Relaxed structures: P-3m1 MgI2(0001) on Fm-3m HfO2(111)

3 cells of MgI2(0001) on 4 of HfO2(111), with [01-10] along [10-1]; the film is strained by −1.0% and −1.0% in the plane and +0.7% along its normal. The learned potential PET-MAD placed the film on the substrate, for up to three pairs of terminations. DFT then relaxed up to 6 Å on each side of the interface, with the rest of the substrate held and the rest of the film rigid, and the same atoms of each slab alone.

The interface (28 Hf, 18 I, 9 Mg and 56 O atoms), relaxed in r2SCAN+rVV10:
111
Lattice="7.1247 0 0 -3.5624 6.1702 0 0 0 53.76" pbc="T T F"
O 0.002 2.056 7.248
O 3.564 2.056 7.248
O -1.779 5.141 7.248
O 1.783 5.141 7.248
Hf 1.778 3.079 8.046
Hf 5.341 3.079 8.046
Hf -0.003 6.164 8.046
Hf 3.559 6.164 8.046
O 1.782 1.027 8.779
O 5.344 1.027 8.779
O 0.001 4.112 8.779
O 3.563 4.112 8.779
O 1.781 3.083 10.18
O 5.344 3.083 10.18
O 0 6.168 10.18
O 3.562 6.168 10.18
Hf 1.775 1.026 10.922
Hf 5.337 1.026 10.922
Hf -0.006 4.111 10.922
Hf 3.556 4.111 10.922
O 0 2.055 11.65
O 3.562 2.055 11.65
O -1.782 5.14 11.65
O 1.781 5.14 11.65
O 1.781 1.028 13.117
O 5.343 1.028 13.117
O 0 4.114 13.117
O 3.562 4.114 13.117
Hf 0 2.057 13.844
Hf 3.562 2.057 13.844
Hf -1.781 5.142 13.844
Hf 1.781 5.142 13.844
O 0 0 14.572
O 3.562 0 14.572
O -1.781 3.085 14.572
O 1.781 3.085 14.572
O 0 2.057 16.026
O 3.562 2.057 16.026
O -1.781 5.142 16.026
O 1.781 5.142 16.026
Hf 0 0 16.753
Hf 3.562 0 16.753
Hf -1.781 3.085 16.753
Hf 1.781 3.085 16.753
O 1.781 1.028 17.48
O 5.343 1.028 17.48
O 0 4.114 17.48
O 3.562 4.114 17.48
O 0 0 18.935
O 3.562 0 18.935
O -1.781 3.085 18.935
O 1.781 3.085 18.935
Hf 1.781 1.028 19.662
Hf 5.343 1.028 19.662
Hf 0 4.114 19.662
Hf 3.562 4.114 19.662
O 0 2.057 20.389
O 3.562 2.057 20.389
O -1.781 5.142 20.389
O 1.781 5.142 20.389
O 3.56 4.121 21.834
O 1.753 1.038 21.865
O 5.372 1.036 21.868
O 0.002 4.088 21.876
Hf 0.001 2.054 22.573
Hf 3.562 2.061 22.596
Hf -1.787 5.14 22.593
Hf 1.787 5.14 22.592
O 3.559 0.009 23.282
O 1.826 3.099 23.346
O 5.3 3.101 23.34
O 3.565 6.13 23.358
O -0.003 2.071 24.68
O -1.722 5.157 24.747
O 1.722 5.163 24.742
O 3.568 1.999 24.761
Hf -0.001 6.164 25.449
Hf -0.001 0.018 25.477
Hf -1.763 3.076 25.465
Hf 1.765 3.08 25.468
O 3.557 4.122 26.179
O 1.725 1.049 26.267
O 5.405 1.049 26.273
O 0.003 4.06 26.285
I 3.655 0.127 29.408
I 0.097 2.183 29.428
I 3.662 4.248 29.469
Mg 1.285 0.139 31.117
Mg 4.854 2.182 31.111
Mg 1.274 4.239 31.112
I 6.026 0.132 32.798
I 2.474 2.182 32.797
I -1.087 4.246 32.8
I 3.655 0.13 36.344
I 0.093 2.186 36.344
I 3.655 4.243 36.344
Mg 1.28 0.13 38.022
Mg 4.843 2.186 38.022
Mg 1.28 4.243 38.022
I 6.03 0.13 39.7
I 2.468 2.186 39.7
I -1.095 4.243 39.7
I 3.652 0.124 43.222
I 0.089 2.181 43.222
I 3.652 4.237 43.222
Mg 1.276 0.123 44.895
Mg 4.839 2.18 44.895
Mg 1.276 4.237 44.895
I 6.028 0.123 46.563
I 2.466 2.18 46.563
I -1.097 4.237 46.563

The strained slab of P-3m1 MgI2(0001) alone (18 I and 9 Mg atoms), relaxed in r2SCAN+rVV10:
27
Lattice="7.1247 0 0 -3.5624 6.1702 0 0 0 30.24" pbc="T T F"
I 3.649 0.129 6.575
I 0.087 2.186 6.575
I 3.649 4.242 6.575
Mg 1.275 0.13 8.246
Mg 4.838 2.186 8.246
Mg 1.275 4.243 8.246
I 6.025 0.129 9.92
I 2.462 2.185 9.92
I -1.1 4.242 9.92
I 3.65 0.13 13.445
I 0.088 2.187 13.445
I 3.65 4.244 13.445
Mg 1.275 0.13 15.123
Mg 4.838 2.187 15.123
Mg 1.275 4.244 15.123
I 6.025 0.13 16.801
I 2.463 2.187 16.801
I -1.1 4.244 16.801
I 3.647 0.125 20.323
I 0.084 2.182 20.323
I 3.647 4.238 20.323
Mg 1.271 0.124 21.996
Mg 4.834 2.181 21.996
Mg 1.271 4.238 21.996
I 6.023 0.124 23.665
I 2.46 2.181 23.665
I -1.102 4.238 23.665
